Relaxed surfaces of CdIn2GeN4 (I-42m)

Miller indices refer to the conventional cell with roughly a = 5.0 Å, c = 9.4 Å. A slab's termination, or an adsorbate's site, needn't be the most stable one. Unless it was free, the lattice is the bulk crystal's, which may come from another functional.

A (102) slab with N added as an adsorbate (5 Cd, 5 Ge, 10 In and 21 N atoms, net moment 1 μB), relaxed in RPBE with the first 24 atoms held:
41
Lattice="5.0556 0 0 0 13.8627 0 0 0 21.6267" pbc="T T F"
N 3.89 6.886 5.835
N 3.545 10.463 5.964
Cd 2.773 5.042 6.066
N 3.97 3.189 6.155
N 3.581 13.516 6.209
In 2.679 1.565 6.346
In 2.717 8.547 6.255
Ge 2.704 11.945 6.511
Ge 5.001 3.244 7.728
N 1.054 4.794 7.735
In 4.989 6.697 7.718
N 1.047 1.664 7.755
Cd 5.021 10.143 7.832
N 1.352 11.962 7.792
In 5.039 13.643 7.875
N 1.355 8.355 7.986
N 3.935 3.227 9.354
In 2.478 4.885 9.391
N 3.569 6.774 9.486
Cd 2.514 1.4 9.563
Ge 2.458 8.332 9.563
N 3.569 9.889 9.641
In 2.478 11.779 9.735
N 3.935 13.436 9.773
N 1.365 8.295 11.15
In 5.042 3.044 11.224
N 1.427 4.654 11.349
Cd 0.018 6.482 11.292
N 1.043 1.171 11.379
In 4.996 9.964 11.411
N 1.039 11.892 11.397
Ge 4.978 13.458 11.401
Ge 2.909 4.551 12.51
In 2.75 8.05 12.869
Cd 2.769 11.625 13.048
N 3.942 13.52 12.964
In 2.483 1.205 13.099
N 3.585 6.107 13.126
N 3.87 9.761 13.276
N 0.394 4.327 16.512
N 4.66 4.688 17.198

A (102) slab with N added as an adsorbate (5 Cd, 5 Ge, 10 In and 21 N atoms, net moment 1.3 μB), relaxed in RPBE with the first 24 atoms held:
41
Lattice="5.0556 0 0 0 13.8627 0 0 0 21.6267" pbc="T T F"
N 3.89 6.886 5.835
N 3.545 10.463 5.964
Cd 2.773 5.042 6.066
N 3.97 3.189 6.155
N 3.581 13.516 6.209
In 2.679 1.565 6.346
In 2.717 8.547 6.255
Ge 2.704 11.945 6.511
Ge 5.001 3.244 7.728
N 1.054 4.794 7.735
In 4.989 6.697 7.718
N 1.047 1.664 7.755
Cd 5.021 10.143 7.832
N 1.352 11.962 7.792
In 5.039 13.643 7.875
N 1.355 8.355 7.986
N 3.935 3.227 9.354
In 2.478 4.885 9.391
N 3.569 6.774 9.486
Cd 2.514 1.4 9.563
Ge 2.458 8.332 9.563
N 3.569 9.889 9.641
In 2.478 11.779 9.735
N 3.935 13.436 9.773
N 1.349 8.312 11.143
In 0.016 3.133 11.19
Cd 5.019 6.537 11.315
N 1.013 11.835 11.346
N 1.433 4.734 11.355
In 4.944 9.937 11.416
Ge 4.894 13.304 11.425
N 0.939 1.113 11.66
Ge 2.765 4.772 12.659
N 3.813 3.315 12.943
In 2.68 8.152 12.9
N 1.089 1.268 12.978
N 3.907 13.286 12.975
Cd 2.573 11.561 13.068
N 3.56 6.273 13.211
N 3.856 9.812 13.307
In 3.27 1.344 13.358

A (102) slab with N added as an adsorbate (5 Cd, 5 Ge, 10 In and 21 N atoms), relaxed in RPBE with the first 24 atoms held:
41
Lattice="5.0556 0 0 0 13.8627 0 0 0 21.6267" pbc="T T F"
N 3.89 6.886 5.835
N 3.545 10.463 5.964
Cd 2.773 5.042 6.066
N 3.97 3.189 6.155
N 3.581 13.516 6.209
In 2.679 1.565 6.346
In 2.717 8.547 6.255
Ge 2.704 11.945 6.511
Ge 5.001 3.244 7.728
N 1.054 4.794 7.735
In 4.989 6.697 7.718
N 1.047 1.664 7.755
Cd 5.021 10.143 7.832
N 1.352 11.962 7.792
In 5.039 13.643 7.875
N 1.355 8.355 7.986
N 3.935 3.227 9.354
In 2.478 4.885 9.391
N 3.569 6.774 9.486
Cd 2.514 1.4 9.563
Ge 2.458 8.332 9.563
N 3.569 9.889 9.641
In 2.478 11.779 9.735
N 3.935 13.436 9.773
N 1.368 8.318 11.128
In 5.039 3.049 11.264
N 1.339 4.748 11.349
Cd 4.983 6.561 11.329
In 5.015 9.949 11.317
N 1.022 1.129 11.422
N 1.043 11.846 11.394
Ge 4.985 13.407 11.41
Ge 2.692 4.81 12.634
In 2.684 1.244 12.815
N 3.561 3.205 12.924
In 2.616 8.338 12.994
Cd 2.759 11.458 13.024
N 3.899 13.366 12.957
N 3.483 6.354 13.16
N 0.535 6.918 16.737
N 0.027 6.091 17.269

A (102) slab (7 Cd, 7 Ge, 14 In and 28 N atoms), relaxed in r2SCAN:
56
Lattice="4.9699 0 0 0 13.5925 0 0 0 24.8776" pbc="T T F"
N 3.853 6.717 7.118
N 3.495 10.233 7.225
N 3.923 3.149 7.446
Cd 2.686 4.945 7.412
N 3.513 13.265 7.439
In 2.684 8.343 7.5
In 2.641 1.563 7.586
Ge 2.671 11.711 7.695
N 1.332 11.716 8.94
N 1.046 1.624 8.976
Ge 4.936 3.172 8.982
N 1.066 4.677 9.04
In 4.934 6.534 8.959
Cd 4.961 9.914 8.991
In 4.967 13.377 9.043
N 1.361 8.169 9.215
N 3.885 3.132 10.565
In 2.452 4.754 10.709
N 3.542 6.609 10.673
Cd 2.468 1.373 10.77
Ge 2.451 8.12 10.754
N 3.525 9.663 10.794
In 2.454 11.518 10.82
N 3.857 13.151 10.901
N 1.392 8.102 12.295
In 4.928 2.958 12.438
Cd 4.934 6.324 12.439
In 4.928 9.689 12.44
N 1.017 11.583 12.398
Ge 4.925 13.12 12.439
N 1.017 1.065 12.479
N 1.392 4.546 12.582
N 3.857 13.089 13.976
In 2.454 1.13 14.057
N 3.525 2.985 14.083
Ge 2.451 4.528 14.124
Cd 2.468 11.275 14.107
N 3.542 6.038 14.204
In 2.452 7.894 14.168
N 3.885 9.516 14.312
N 1.361 4.478 15.662
N 1.066 7.97 15.838
In 4.967 12.864 15.835
N 1.332 0.932 15.938
Cd 4.961 2.734 15.887
In 4.934 6.114 15.918
Ge 4.936 9.475 15.895
N 1.046 11.024 15.901
Ge 2.671 0.937 17.183
In 2.641 11.085 17.292
In 2.684 4.305 17.377
N 3.923 9.499 17.432
N 3.513 12.975 17.439
Cd 2.686 7.703 17.466
N 3.495 2.414 17.653
N 3.853 5.931 17.759

A (110) slab (3 Cd, 3 Ge, 6 In and 12 N atoms), relaxed in r2SCAN with the first 8 atoms held:
24
Lattice="5.8172 0 0 -1.5712 5.601 0 0 0 23.406" pbc="T T F"
N 4.946 0.66 10.704
In 2.909 0 10.945
In -0.786 2.8 10.945
N 1.252 3.461 11.185
Cd 0 0 12.702
N 2.078 0.931 12.702
Ge 2.123 2.8 12.702
N 3.911 3.349 12.702
N 1.292 3.431 7.086
In -0.567 2.726 7.569
In 1.468 5.411 7.569
N 4.937 0.667 7.662
Cd 2.143 2.785 9.138
Ge 5.814 0.003 9.166
N 1.783 0.562 9.164
N 4.187 3.732 9.164
N 1.256 3.458 14.223
In -0.76 2.811 14.489
In 1.335 5.573 14.489
N 4.89 0.703 14.736
Ge -1.386 5.461 15.923
Cd 2.298 2.668 16.145
N 1.78 0.58 16.227
N 4.168 3.73 16.227

A (103) slab (8 Cd, 8 Ge, 16 In and 32 N atoms), relaxed in r2SCAN with the first 26 atoms held:
64
Lattice="9.1235 0 0 2.7072 9.564 0 0 0 24.8777" pbc="T T F"
In 2.856 4.357 10.471
In 4.21 9.139 10.471
N 3.97 2.573 10.944
N 5.324 7.355 10.944
Cd 6.064 3.449 11.127
Cd 7.418 8.23 11.127
N 7.389 1.606 11.309
N 8.743 6.387 11.309
In 9.273 2.54 11.783
In 10.626 7.322 11.783
N 1.633 1.006 12.077
N 2.987 5.788 12.077
Ge 3.357 1.632 12.439
Ge 4.711 6.414 12.439
N 4.497 0.195 12.801
N 5.851 4.977 12.801
In 6.565 0.724 13.095
In 7.919 5.506 13.095
N 9.033 3.723 13.568
N 10.386 8.505 13.568
Cd 2.004 4.598 13.751
Cd 3.357 9.38 13.751
N 3.328 2.755 13.934
N 4.682 7.537 13.934
In 5.212 3.69 14.407
In 6.565 8.472 14.407
N 1.747 4.193 5.429
N 1.509 3.617 6.326
Ge 4.713 8.603 7.532
N 6.108 7.468 7.687
In 6.492 2.945 8.139
In 8.12 7.756 8.136
N 7.933 1.431 8.283
N 9.462 6.188 8.305
N 2.325 0.554 8.622
Cd 0.787 2.172 8.566
Cd 2.38 6.903 8.599
In 4.235 1.44 9.071
In 5.308 6.043 9.151
N 6.998 4.666 9.389
N 8.38 9.413 9.449
Ge 7.425 0.479 9.764
Ge 8.776 5.269 9.759
N 9.923 3.817 10.123
N 11.277 8.607 10.155
N 8.055 6.968 14.703
N 6.676 2.168 14.759
Ge 8.394 2.864 15.135
Ge 9.787 7.57 15.104
N 0.443 1.405 15.444
N 1.764 6.1 15.434
In 3.756 6.715 15.74
In 2.541 2.021 15.881
N 3.647 0.148 16.241
N 4.476 4.685 16.223
Cd 5.777 0.771 16.263
N 8.357 3.998 16.594
Cd 7.35 5.88 16.573
N 9.776 8.633 16.619
In 11.658 9.483 16.814
N 3.821 4.006 17.023
In 1.316 4.497 16.952
N 4.055 8.13 17.331
Ge 5.851 8.255 17.286

A (100) slab (5 Cd, 5 Ge, 10 In and 20 N atoms), relaxed in r2SCAN with the first 16 atoms held:
40
Lattice="4.9699 0 0 0 9.2714 0 0 0 25.7322" pbc="T T F"
Cd 0 0 11.087
In 2.485 2.318 11.087
Ge 0 4.636 11.087
In 2.485 6.954 11.087
N 1.072 3.542 12.16
N 3.897 5.729 12.16
N 3.557 1.093 12.5
N 1.412 8.178 12.5
Ge 2.485 0 13.572
In 0 2.318 13.572
Cd 2.485 4.636 13.572
In 0 6.954 13.572
N 1.412 1.093 14.645
N 3.557 8.178 14.645
N 3.897 3.542 14.985
N 1.072 5.729 14.985
N 0.541 4.55 6.215
N 4.429 4.722 6.215
N 3.283 1.343 7.511
N 1.687 7.928 7.511
Ge 2.485 0 8.466
In 4.832 1.963 8.633
In 0.138 7.308 8.633
Cd 2.485 4.636 8.768
N 1.409 1.064 9.718
N 3.561 8.207 9.718
N 3.953 3.532 9.964
N 1.017 5.739 9.964
Cd 0 0 16.076
In 2.451 2.318 16.053
Ge 0 4.636 16.051
In 2.518 6.953 16.053
N 1.034 3.516 17.161
N 3.936 5.756 17.161
N 3.544 1.079 17.464
N 1.426 8.193 17.464
Ge 2.485 0 18.555
In 4.51 2.703 18.616
Cd 2.485 4.636 18.611
In 0.46 6.568 18.616

A (112) slab (4 Cd, 4 Ge, 8 In and 16 N atoms), relaxed in r2SCAN with the first 12 atoms held:
32
Lattice="5.8172 0 0 0 7.0285 0 0 0 25.3111" pbc="T T F"
Cd 1.571 0 11.86
In 4.48 1.757 11.86
Ge 1.571 3.514 11.86
In 4.48 5.271 11.86
N 5.601 3.514 12.408
N 2.442 1.998 12.52
N 2.442 5.031 12.52
N 5.31 0 12.791
Ge 5.265 0 14.66
In 2.357 1.757 14.66
Cd 5.265 3.514 14.66
In 2.357 5.271 14.66
N 5.516 0 7.775
In 0.827 1.578 8.919
In 0.827 5.45 8.919
Ge 4.082 0 9.036
Cd 3.692 3.514 9.337
N 2.235 0 9.447
N 4.661 1.618 9.797
N 1.543 3.514 9.822
N 4.661 5.41 9.797
N 3.477 0 15.165
N 0.333 1.493 15.35
N 0.333 5.535 15.35
N 3.179 3.514 15.53
In 0.022 1.958 17.43
Ge 3.058 3.514 17.445
In 0.022 5.07 17.43
Cd 3.3 0 17.553
N 1.288 3.514 17.95
N 3.865 1.974 18.074
N 3.865 5.055 18.074
